Relaxed structures: Cmcm YGe3(001) on F-43m NiMnSb(111)

1 cell of YGe3(001) on 3 of NiMnSb(111), with [100] along [01-1]; the film is strained by +3.8% and +2.4% in the plane and −1.7% along its normal. The learned potential PET-MAD placed the film on the substrate, for up to three pairs of terminations. DFT then relaxed up to 6 Å on each side of the interface, with the rest of the substrate held and the rest of the film rigid, and the same atoms of each slab alone.

The interface (18 Ge, 12 Mn, 12 Ni, 12 Sb and 6 Y atoms), relaxed in r2SCAN+rVV10:
60
Lattice="4.1483 0 0 -2.0741 10.7775 0 0 0 38.4" pbc="T T F"
Sb 0 2.395 7.5
Sb 2.074 5.987 7.5
Sb 0 9.58 7.5
Ni 2.074 1.198 8.347
Ni 0 4.79 8.347
Ni 2.074 8.383 8.347
Mn 0 0 9.194
Mn 2.074 3.592 9.194
Mn 0 7.185 9.194
Sb 2.074 1.198 10.887
Sb 0 4.79 10.887
Sb 2.074 8.383 10.887
Ni 0 0 11.734
Ni 2.074 3.592 11.734
Ni 0 7.185 11.734
Mn 0 2.395 12.581
Mn 2.074 5.987 12.581
Mn 0 9.58 12.581
Sb 0 0 14.274
Sb 2.074 3.592 14.274
Sb 0 7.185 14.274
Ni 2.074 5.99 15.149
Ni 0.001 9.595 15.086
Ni 0.001 2.414 15.153
Mn 2.077 8.396 15.948
Mn 2.077 1.257 15.973
Mn 0.002 4.815 16.027
Sb 0.001 9.725 17.586
Sb 0.002 2.493 17.731
Sb 2.075 6.009 17.708
Ni 2.075 1.279 18.537
Ni 2.076 8.495 18.471
Ni 0.001 4.928 18.727
Mn 0.002 7.421 19.034
Mn 0.003 0.001 19.444
Mn 2.077 3.571 19.573
Ge 2.075 0.919 20.863
Ge 0.001 4.275 21.009
Y 2.072 6.711 21.058
Ge -0.003 9.038 21.128
Ge 0 0.958 22.579
Y 2.073 3.225 22.933
Ge 2.085 9.214 22.852
Ge -0.005 5.888 22.966
Ge -0.018 9.233 24.826
Ge 2.068 0.919 24.894
Ge 0.003 4.297 24.866
Y 2.068 6.935 24.891
Ge -0.008 0.996 26.615
Ge 2.078 9.27 26.734
Y 2.07 3.291 26.769
Ge -0.006 5.933 26.777
Ge -0.002 4.359 28.679
Ge -0.012 9.176 28.673
Ge 2.087 0.912 28.79
Y 2.065 6.88 28.869
Ge 2.069 9.526 30.334
Ge 0.007 1.167 30.45
Y 2.075 3.383 30.584
Ge -0.005 5.561 30.821

The strained slab of Cmcm YGe3(001) alone (18 Ge and 6 Y atoms), relaxed in r2SCAN+rVV10:
24
Lattice="4.1483 0 0 -2.0741 10.7775 0 0 0 23.04" pbc="T T F"
Ge 0 4.671 6.573
Y 2.075 6.826 6.704
Ge 0.01 9.048 6.822
Ge 2.075 0.683 6.919
Ge -0.001 1.144 8.472
Y 2.07 3.377 8.497
Ge 2.093 9.409 8.482
Ge 0.003 5.967 8.669
Ge -0.002 4.354 10.545
Ge 2.072 0.998 10.565
Y 2.072 7.017 10.578
Ge -0.013 9.313 10.704
Ge -0.008 1.071 12.308
Ge 2.078 9.345 12.427
Y 2.071 3.366 12.463
Ge -0.005 6.008 12.47
Ge -0.002 4.434 14.372
Ge -0.011 9.251 14.366
Ge 2.088 0.987 14.483
Y 2.066 6.955 14.562
Ge 2.07 9.601 16.027
Ge 0.007 1.242 16.143
Y 2.075 3.458 16.277
Ge -0.005 5.636 16.514
